Relaxed structures: Ti2Cd

In Ti2Cd, a fraction x of the Cd atoms was replaced by Cu. Every composition used one cell of 9 atoms with 3 of these sites, and the atoms and the lattice relaxed.

Ti2Cd (Fmmm), relaxed in r2SCAN (our DFT code):
{"group": "Fmmm", "cell": {"a": 4.008, "b": 4.031, "c": 13.493}, "sites": [["Cd", "4a", 0, 0, 0], ["Ti", "8i", 0, 0, 0.3228]]}

Ti2Cd (Fmmm), relaxed in PBEsol (our DFT code):
{"group": "Fmmm", "cell": {"a": 3.979, "b": 3.999, "c": 13.281}, "sites": [["Cd", "4a", 0, 0, 0], ["Ti", "8i", 0, 0, 0.3235]]}

Ti2Cd (Fmmm), relaxed in optPBE-vdW (VASP):
{"group": "Fmmm", "cell": {"a": 4.05, "b": 4.072, "c": 13.503}, "sites": [["Cd", "4a", 0, 0, 0], ["Ti", "8i", 0, 0, 0.3224]]}

Ti2Cd (Fmmm), relaxed in r2SCAN+SOC (our DFT code):
{"group": "Fmmm", "cell": {"a": 4.008, "b": 4.031, "c": 13.486}, "sites": [["Cd", "4a", 0, 0, 0], ["Ti", "8i", 0, 0, 0.3229]]}

Ti2Cd (Fmmm), relaxed in HSE06 (our DFT code):
{"group": "Fmmm", "cell": {"a": 4.014, "b": 4.035, "c": 13.517}, "sites": [["Cd", "4a", 0, 0, 0], ["Ti", "8i", 0, 0, 0.321]]}

Ti2Cd (Fmmm), relaxed in WC (SIESTA):
{"group": "Fmmm", "cell": {"a": 3.991, "b": 4.013, "c": 13.291}, "sites": [["Cd", "4a", 0, 0, 0], ["Ti", "8i", 0, 0, 0.3236]]}

Ti6Cd2Cu (Fmmm), relaxed in PBEsol (our DFT code):
{"group": "Fmmm", "cell": {"a": 3.947, "b": 11.842, "c": 12.825}, "sites": [["Cd", "8h", 0, 0.159, 0.5], ["Cu", "4a", 0, 0, 0], ["Ti", "8i", 0, 0, 0.3267], ["Ti", "16m", 0, 0.1654, 0.1738]]}

Ti6Cd2Cu (Fmmm), relaxed in optPBE-vdW (VASP):
{"group": "Fmmm", "cell": {"a": 4.009, "b": 12.062, "c": 13.06}, "sites": [["Cd", "8h", 0, 0.1588, 0.5], ["Cu", "4a", 0, 0, 0], ["Ti", "8i", 0, 0, 0.3253], ["Ti", "16m", 0, 0.1655, 0.175]]}

Ti6Cd2Cu (Fmmm), relaxed in r2SCAN+SOC (our DFT code):
{"group": "Fmmm", "cell": {"a": 3.978, "b": 11.952, "c": 12.982}, "sites": [["Cd", "8h", 0, 0.1587, 0.5], ["Cu", "4a", 0, 0, 0], ["Ti", "8i", 0, 0, 0.3263], ["Ti", "16m", 0, 0.1654, 0.1742]]}

Ti6Cd2Cu (Fmmm), relaxed in HSE06 (our DFT code):
{"group": "Fmmm", "cell": {"a": 3.943, "b": 11.881, "c": 13.369}, "sites": [["Cd", "8h", 0, 0.1579, 0.5], ["Cu", "4a", 0, 0, 0], ["Ti", "8i", 0, 0, 0.3223], ["Ti", "16m", 0, 0.1659, 0.1776]]}

Ti6Cd2Cu (Fmmm), relaxed in WC (SIESTA):
{"group": "Fmmm", "cell": {"a": 3.965, "b": 11.865, "c": 12.849}, "sites": [["Cd", "8h", 0, 0.1588, 0.5], ["Cu", "4a", 0, 0, 0], ["Ti", "8i", 0, 0, 0.3264], ["Ti", "16m", 0, 0.1655, 0.1737]]}

Ti6CdCu2 (Fmmm), relaxed in PBEsol (our DFT code):
{"group": "Fmmm", "cell": {"a": 4.066, "b": 11.435, "c": 12.219}, "sites": [["Cd", "4a", 0, 0, 0], ["Cu", "8i", 0, 0, 0.3293], ["Ti", "8h", 0, 0.1694, 0.5], ["Ti", "16m", 0, 0.1653, 0.17]]}

Ti2Cu (Fmmm), relaxed in PBEsol (our DFT code):
{"group": "Fmmm", "cell": {"a": 4.096, "b": 4.102, "c": 10.595}, "sites": [["Cu", "4a", 0, 0, 0], ["Ti", "8i", 0, 0, 0.3385]]}

Ti2Cu (Fmmm), relaxed in optPBE-vdW (VASP):
{"group": "Fmmm", "cell": {"a": 4.156, "b": 4.162, "c": 10.772}, "sites": [["Cu", "4a", 0, 0, 0], ["Ti", "8i", 0, 0, 0.3375]]}

Ti2Cu (Fmmm), relaxed in r2SCAN+SOC (our DFT code):
{"group": "Fmmm", "cell": {"a": 4.129, "b": 4.133, "c": 10.688}, "sites": [["Cu", "4a", 0, 0, 0], ["Ti", "8i", 0, 0, 0.3387]]}
